Relaxed structures from a DFT study of these cases:
- Mo (Im-3m)
- pseudomorphic Mo on Au(100)

They can include metastable forms and reference structures, such as a clean host or a free molecule. Learned potentials proposed many of the starting structures, and made any amorphous part.

Whole layers (Au9Mo, net moment 0.3 μB), relaxed in r2SCAN+rVV10 with the first 2 atoms held:
10
Lattice="2.8996 0 0 0 2.8996 0 0 0 38.4" pbc="T T F"
Au 0 0 2
Au 1.45 1.45 4.05
Au 0 0 6.098
Au 1.45 1.45 8.152
Au 0 0 10.204
Au 1.45 1.45 12.261
Au 0 0 14.31
Au 1.45 1.45 16.373
Au 0 0 18.471
Mo 1.45 1.45 20.364

Whole layers (Au9Mo), relaxed in PBEsol with the first 2 atoms held:
10
Lattice="2.8872 0 0 0 2.8872 0 0 0 38.236" pbc="T T F"
Au 0 0 1.991
Au 1.444 1.444 4.033
Au 0 0 6.071
Au 1.444 1.444 8.115
Au 0 0 10.157
Au 1.444 1.444 12.204
Au 0 0 14.244
Au 1.444 1.444 16.294
Au 0 0 18.38
Mo 1.444 1.444 20.256

Whole layers (Au9Mo), relaxed in rev-vdW-DF2 with the first 2 atoms held:
10
Lattice="2.9225 0 0 0 2.9225 0 0 0 38.7026" pbc="T T F"
Au 0 0 2.016
Au 1.461 1.461 4.082
Au 0 0 6.146
Au 1.461 1.461 8.217
Au 0 0 10.287
Au 1.461 1.461 12.36
Au 0 0 14.426
Au 1.461 1.461 16.505
Au 0 0 18.618
Mo 1.461 1.461 20.503

Whole layers (Au9Mo), relaxed in RPBE with the first 2 atoms held:
10
Lattice="2.9686 0 0 0 2.9686 0 0 0 39.3132" pbc="T T F"
Au 0 0 2.048
Au 1.484 1.484 4.147
Au 0 0 6.243
Au 1.484 1.484 8.347
Au 0 0 10.45
Au 1.484 1.484 12.556
Au 0 0 14.655
Au 1.484 1.484 16.767
Au 0 0 18.918
Mo 1.484 1.484 20.798

Whole layers (Au9Mo2), relaxed in r2SCAN+rVV10 with the first 2 atoms held:
11
Lattice="2.8996 0 0 0 2.8996 0 0 0 38.4" pbc="T T F"
Au 0 0 2
Au 1.45 1.45 4.05
Au 0 0 6.099
Au 1.45 1.45 8.153
Au 0 0 10.207
Au 1.45 1.45 12.261
Au 0 0 14.313
Au 1.45 1.45 16.373
Au 0 0 18.448
Mo 1.45 1.45 20.511
Mo 0 0 22.139

Whole layers (Au9Mo2), relaxed in r2SCAN+rVV10 with the first 2 atoms held:
11
Lattice="2.8996 0 0 0 2.8996 0 0 0 38.4" pbc="T T F"
Au 0 0 2
Au 1.45 1.45 4.05
Au 0 0 6.1
Au 1.45 1.451 8.153
Au 0 0.002 10.207
Au 1.45 1.452 12.261
Au 0 0.003 14.313
Au 1.446 1.454 16.372
Au 2.882 0.004 18.461
Mo 1.321 1.454 20.523
Mo 0.435 0.004 22.191

Whole layers (Au9Mo2), relaxed in PBEsol with the first 2 atoms held:
11
Lattice="2.8872 0 0 0 2.8872 0 0 0 38.236" pbc="T T F"
Au 0 0 1.991
Au 1.444 1.444 4.033
Au 0 2.885 6.072
Au 1.443 1.438 8.114
Au 2.887 2.879 10.157
Au 1.442 1.433 12.202
Au 2.885 2.875 14.244
Au 1.436 1.43 16.292
Au 2.865 2.873 18.37
Mo 1.312 1.429 20.417
Mo 0.406 2.873 22.082

Whole layers (Au9Mo2), relaxed in rev-vdW-DF2 with the first 2 atoms held:
11
Lattice="2.9225 0 0 0 2.9225 0 0 0 38.7026" pbc="T T F"
Au 0 0 2.016
Au 1.461 1.461 4.082
Au 0.001 0 6.147
Au 1.464 1.461 8.215
Au 0.004 0 10.285
Au 1.467 1.461 12.355
Au 0.007 0 14.423
Au 1.466 1.462 16.497
Au 2.91 0 18.603
Mo 1.33 1.462 20.667
Mo 0.416 0 22.322

Whole layers (Au9Mo2), relaxed in RPBE with the first 2 atoms held:
11
Lattice="2.9686 0 0 0 2.9686 0 0 0 39.3132" pbc="T T F"
Au 0 0 2.048
Au 1.484 1.484 4.147
Au 2.968 2.968 6.246
Au 1.484 1.484 8.351
Au 2.968 2.968 10.456
Au 1.484 1.483 12.561
Au 0 2.967 14.663
Au 1.48 1.483 16.773
Au 2.941 2.967 18.917
Mo 1.32 1.482 21.015
Mo 0.389 2.966 22.646

Whole layers (Au9Mo3), relaxed in r2SCAN+rVV10 with the first 2 atoms held:
12
Lattice="2.8996 0 0 0 2.8996 0 0 0 38.4" pbc="T T F"
Au 0 0 2
Au 1.45 1.45 4.05
Au 2.898 0 6.101
Au 1.447 1.451 8.154
Au 2.896 0.001 10.209
Au 1.445 1.452 12.262
Au 2.893 0.002 14.314
Au 1.441 1.452 16.373
Au 2.89 0.002 18.453
Mo 1.446 1.459 20.453
Mo 2.891 0.004 22.351
Mo 1.517 1.533 23.958

Whole layers (Au9Mo3), relaxed in PBEsol with the first 2 atoms held:
12
Lattice="2.8872 0 0 0 2.8872 0 0 0 38.236" pbc="T T F"
Au 0 0 1.991
Au 1.444 1.444 4.033
Au 2.886 2.886 6.073
Au 1.442 1.442 8.115
Au 2.884 2.884 10.16
Au 1.44 1.44 12.204
Au 2.882 2.882 14.246
Au 1.438 1.438 16.296
Au 2.881 2.881 18.369
Mo 1.437 1.437 20.357
Mo 2.881 2.881 22.253
Mo 1.437 1.437 23.867

Whole layers (Au9Mo3), relaxed in rev-vdW-DF2 with the first 2 atoms held:
12
Lattice="2.9225 0 0 0 2.9225 0 0 0 38.7026" pbc="T T F"
Au 0 0 2.016
Au 1.461 1.461 4.082
Au 0 0 6.148
Au 1.461 1.461 8.217
Au 0 0 10.288
Au 1.462 1.462 12.358
Au 0.001 0.001 14.426
Au 1.462 1.462 16.503
Au 0.002 0.002 18.601
Mo 1.463 1.463 20.602
Mo 0.002 0.002 22.477
Mo 1.463 1.463 24.072

Whole layers (Au9Mo3), relaxed in RPBE with the first 2 atoms held:
12
Lattice="2.9686 0 0 0 2.9686 0 0 0 39.3132" pbc="T T F"
Au 0 0 2.048
Au 1.484 1.484 4.147
Au 2.968 2.968 6.245
Au 1.483 1.483 8.348
Au 2.967 2.967 10.453
Au 1.482 1.482 12.556
Au 2.965 2.965 14.658
Au 1.48 1.48 16.767
Au 2.963 2.963 18.897
Mo 1.479 1.479 20.923
Mo 2.964 2.964 22.75
Mo 1.478 1.478 24.301

Whole layers (Au9Mo), relaxed in r2SCAN+rVV10 with the first 2 atoms held:
10
Lattice="2.8996 0 0 0 2.8996 0 0 0 38.4" pbc="T T F"
Au 0 0 2
Au 1.45 1.45 4.05
Au 0 0 6.098
Au 1.45 1.45 8.153
Au 0 0 10.207
Au 1.45 1.45 12.257
Au 0 0 14.322
Au 1.45 1.45 16.401
Mo 0 0 18.339
Au 1.45 1.45 20.204

Whole layers (Au9Mo), relaxed in PBEsol with the first 2 atoms held:
10
Lattice="2.8872 0 0 0 2.8872 0 0 0 38.236" pbc="T T F"
Au 0 0 1.991
Au 1.444 1.444 4.033
Au 0 0 6.071
Au 1.444 1.444 8.115
Au 0 0 10.159
Au 1.444 1.444 12.201
Au 0 0 14.253
Au 1.444 1.444 16.324
Mo 0 0 18.25
Au 1.444 1.444 20.104

Whole layers (Au9Mo), relaxed in rev-vdW-DF2 with the first 2 atoms held:
10
Lattice="2.9225 0 0 0 2.9225 0 0 0 38.7026" pbc="T T F"
Au 0 0 2.016
Au 1.461 1.461 4.082
Au 0 0 6.145
Au 1.461 1.461 8.215
Au 0 0 10.284
Au 1.461 1.461 12.351
Au 0 0 14.431
Au 1.461 1.461 16.526
Mo 0 0 18.459
Au 1.461 1.461 20.325

Whole layers (Au9Mo), relaxed in RPBE with the first 2 atoms held:
10
Lattice="2.9686 0 0 0 2.9686 0 0 0 39.3132" pbc="T T F"
Au 0 0 2.048
Au 1.484 1.484 4.147
Au 0 0 6.244
Au 1.484 1.484 8.351
Au 0 0 10.456
Au 1.484 1.484 12.557
Au 0 0 14.677
Au 1.484 1.484 16.809
Mo 0 0 18.753
Au 1.484 1.484 20.621
